Relaxed structures from a DFT study of CH3C(C)CH adsorbed on Al-terminated Al3Ti(110)

They can include metastable forms and reference structures, such as a clean host or a free molecule. Learned potentials proposed many of the starting structures, and made any amorphous part.

A slab (Al66C4H4Ti18), relaxed in rev-vdW-DF2 with the first 48 atoms held:
92
Lattice="10.842 0 0 -2.7105 12.9145 0 0 0 25" pbc="T T F"
Al 1.355 2.152 6
Al 4.066 2.152 6
Al 6.776 2.152 6
Al 9.487 2.152 6
Al -1.355 6.457 6
Al 1.355 6.457 6
Al 4.066 6.457 6
Al 6.776 6.457 6
Al -1.355 10.762 6
Al 1.355 10.762 6
Al 4.066 10.762 6
Al 6.776 10.762 6
Al 0 0 7.355
Ti 2.711 0 7.355
Al 5.421 0 7.355
Ti 8.132 0 7.355
Ti 0 4.305 7.355
Al 2.71 4.305 7.355
Ti 5.421 4.305 7.355
Al 8.132 4.305 7.355
Al 0 8.61 7.355
Ti 2.711 8.61 7.355
Al 5.421 8.61 7.355
Ti 8.131 8.61 7.355
Al 1.355 2.152 8.71
Al 4.066 2.152 8.71
Al 6.776 2.152 8.71
Al 9.487 2.152 8.71
Al -1.355 6.457 8.71
Al 1.355 6.457 8.71
Al 4.066 6.457 8.71
Al 6.776 6.457 8.71
Al -1.355 10.762 8.71
Al 1.355 10.762 8.71
Al 4.066 10.762 8.71
Al 6.776 10.762 8.71
Ti 0 0 10.066
Al 2.711 0 10.066
Ti 5.421 0 10.066
Al 8.132 0 10.066
Al 0 4.305 10.066
Ti 2.71 4.305 10.066
Al 5.421 4.305 10.066
Ti 8.132 4.305 10.066
Ti 0 8.61 10.066
Al 2.711 8.61 10.066
Ti 5.421 8.61 10.066
Al 8.131 8.61 10.066
Al 1.357 2.152 11.403
Al 4.065 2.152 11.403
Al 6.783 2.152 11.434
Al 9.48 2.15 11.436
Al 9.484 6.448 11.409
Al 1.356 6.452 11.409
Al 4.068 6.463 11.409
Al 6.774 6.458 11.41
Al -1.361 10.762 11.406
Al 1.36 10.762 11.407
Al 4.08 10.761 11.444
Al 6.763 10.758 11.441
Ti 8.13 0.053 12.76
Ti -0.001 4.28 12.793
Ti 5.422 4.285 12.796
Ti 2.709 8.616 12.794
Ti 8.131 8.605 12.798
Ti 0 12.907 12.754
Al 8.131 4.286 12.923
Al -2.683 12.889 12.876
Al 2.682 12.885 12.875
Al 2.711 4.295 12.975
Al 0 8.582 12.964
Al 5.419 8.64 12.954
Al 1.389 2.116 14.059
Al 4.033 2.117 14.059
Al 1.359 6.448 14.064
Al 9.488 6.443 14.067
Al 4.065 6.455 14.062
Al 6.771 6.45 14.067
Al -1.329 10.749 14.062
Al 1.322 10.75 14.065
Al 3.981 10.765 14.128
Al 6.858 10.759 14.123
Al 6.691 2.215 14.177
Al 9.573 2.228 14.183
C 8.134 1.005 14.755
C 5.415 11.519 15.406
C 8.156 0.001 15.748
H 5.432 10.853 16.291
C 8.256 0.361 17.21
H 8.138 1.44 17.369
H 9.241 0.055 17.604
H 4.786 12.734 17.799

A slab (Al66C4H4Ti18), relaxed in rev-vdW-DF2 with the first 48 atoms held:
92
Lattice="10.842 0 0 -2.7105 12.9145 0 0 0 25" pbc="T T F"
Al 1.355 2.152 6
Al 4.066 2.152 6
Al 6.776 2.152 6
Al 9.487 2.152 6
Al -1.355 6.457 6
Al 1.355 6.457 6
Al 4.066 6.457 6
Al 6.776 6.457 6
Al -1.355 10.762 6
Al 1.355 10.762 6
Al 4.066 10.762 6
Al 6.776 10.762 6
Al 0 0 7.355
Ti 2.711 0 7.355
Al 5.421 0 7.355
Ti 8.132 0 7.355
Ti 0 4.305 7.355
Al 2.71 4.305 7.355
Ti 5.421 4.305 7.355
Al 8.132 4.305 7.355
Al 0 8.61 7.355
Ti 2.711 8.61 7.355
Al 5.421 8.61 7.355
Ti 8.131 8.61 7.355
Al 1.355 2.152 8.71
Al 4.066 2.152 8.71
Al 6.776 2.152 8.71
Al 9.487 2.152 8.71
Al -1.355 6.457 8.71
Al 1.355 6.457 8.71
Al 4.066 6.457 8.71
Al 6.776 6.457 8.71
Al -1.355 10.762 8.71
Al 1.355 10.762 8.71
Al 4.066 10.762 8.71
Al 6.776 10.762 8.71
Ti 0 0 10.066
Al 2.711 0 10.066
Ti 5.421 0 10.066
Al 8.132 0 10.066
Al 0 4.305 10.066
Ti 2.71 4.305 10.066
Al 5.421 4.305 10.066
Ti 8.132 4.305 10.066
Ti 0 8.61 10.066
Al 2.711 8.61 10.066
Ti 5.421 8.61 10.066
Al 8.131 8.61 10.066
Al 1.357 2.152 11.403
Al 4.065 2.153 11.402
Al 6.783 2.151 11.435
Al 9.48 2.15 11.435
Al 9.485 6.448 11.409
Al 1.357 6.452 11.409
Al 4.068 6.463 11.409
Al 6.774 6.457 11.41
Al -1.361 10.762 11.406
Al 1.36 10.762 11.407
Al 4.08 10.76 11.444
Al 6.763 10.758 11.441
Ti 8.131 0.054 12.759
Ti -0.001 4.279 12.794
Ti 5.423 4.285 12.796
Ti 2.709 8.616 12.794
Ti 8.131 8.605 12.798
Ti 0.001 12.906 12.754
Al 8.131 4.285 12.923
Al -2.682 12.888 12.876
Al 2.683 12.886 12.875
Al 2.711 4.295 12.975
Al 0 8.582 12.964
Al 5.419 8.64 12.954
Al 1.389 2.116 14.06
Al 4.034 2.117 14.058
Al 1.359 6.447 14.065
Al 9.488 6.443 14.067
Al 4.065 6.455 14.062
Al 6.771 6.451 14.067
Al -1.328 10.748 14.062
Al 1.324 10.75 14.065
Al 3.983 10.765 14.128
Al 6.859 10.76 14.125
Al 6.691 2.217 14.178
Al 9.573 2.225 14.182
C 8.134 1.004 14.754
C 5.42 11.518 15.408
C 8.147 0 15.749
H 5.429 10.853 16.294
C 8.207 0.362 17.213
H 8.121 1.445 17.365
H 9.163 0.02 17.646
H 4.694 12.766 17.771

A slab (Al66C4H4Ti18), relaxed in rev-vdW-DF2 with the first 48 atoms held:
92
Lattice="10.842 0 0 -2.7105 12.9145 0 0 0 25" pbc="T T F"
Al 1.355 2.152 6
Al 4.066 2.152 6
Al 6.776 2.152 6
Al 9.487 2.152 6
Al -1.355 6.457 6
Al 1.355 6.457 6
Al 4.066 6.457 6
Al 6.776 6.457 6
Al -1.355 10.762 6
Al 1.355 10.762 6
Al 4.066 10.762 6
Al 6.776 10.762 6
Al 0 0 7.355
Ti 2.711 0 7.355
Al 5.421 0 7.355
Ti 8.132 0 7.355
Ti 0 4.305 7.355
Al 2.71 4.305 7.355
Ti 5.421 4.305 7.355
Al 8.132 4.305 7.355
Al 0 8.61 7.355
Ti 2.711 8.61 7.355
Al 5.421 8.61 7.355
Ti 8.131 8.61 7.355
Al 1.355 2.152 8.71
Al 4.066 2.152 8.71
Al 6.776 2.152 8.71
Al 9.487 2.152 8.71
Al -1.355 6.457 8.71
Al 1.355 6.457 8.71
Al 4.066 6.457 8.71
Al 6.776 6.457 8.71
Al -1.355 10.762 8.71
Al 1.355 10.762 8.71
Al 4.066 10.762 8.71
Al 6.776 10.762 8.71
Ti 0 0 10.066
Al 2.711 0 10.066
Ti 5.421 0 10.066
Al 8.132 0 10.066
Al 0 4.305 10.066
Ti 2.71 4.305 10.066
Al 5.421 4.305 10.066
Ti 8.132 4.305 10.066
Ti 0 8.61 10.066
Al 2.711 8.61 10.066
Ti 5.421 8.61 10.066
Al 8.131 8.61 10.066
Al 1.347 2.144 11.402
Al 4.057 2.155 11.408
Al 6.78 2.154 11.404
Al 9.503 2.156 11.449
Al -1.339 6.449 11.437
Al 4.069 6.46 11.396
Al 6.783 6.455 11.4
Al -1.36 10.764 11.408
Al 1.35 10.754 11.407
Al 4.066 10.762 11.408
Al 6.776 10.768 11.409
Al 1.353 6.449 11.455
Ti 8.123 0.011 12.796
Ti 5.419 4.305 12.75
Ti 2.715 8.603 12.783
Ti 8.135 8.59 12.798
Ti 0 12.903 12.788
Al 10.832 0.021 12.948
Ti 0.019 4.318 12.894
Al 2.755 4.299 12.857
Al 8.09 4.267 12.857
Al -0.002 8.615 12.901
Al 5.425 8.611 12.967
Al 2.708 12.889 12.965
Al 1.462 2.109 14.033
Al 4.092 6.442 14.048
Al 4.086 2.142 14.059
Al 6.714 2.145 14.06
Al 9.346 2.16 14.131
Al 6.734 6.428 14.056
Al -1.357 10.75 14.065
Al 1.358 10.756 14.066
Al 4.071 10.76 14.064
Al 6.775 10.759 14.066
Al 9.383 6.523 14.16
Al 1.447 6.651 14.186
C 0.01 5.418 14.799
C -0.069 2.962 15.277
C 0.316 4.304 15.613
H 0.243 2.233 16.056
H 2.323 4.466 16.383
C 1.283 4.48 16.763
H 1.127 5.449 17.258
H 1.188 3.668 17.5
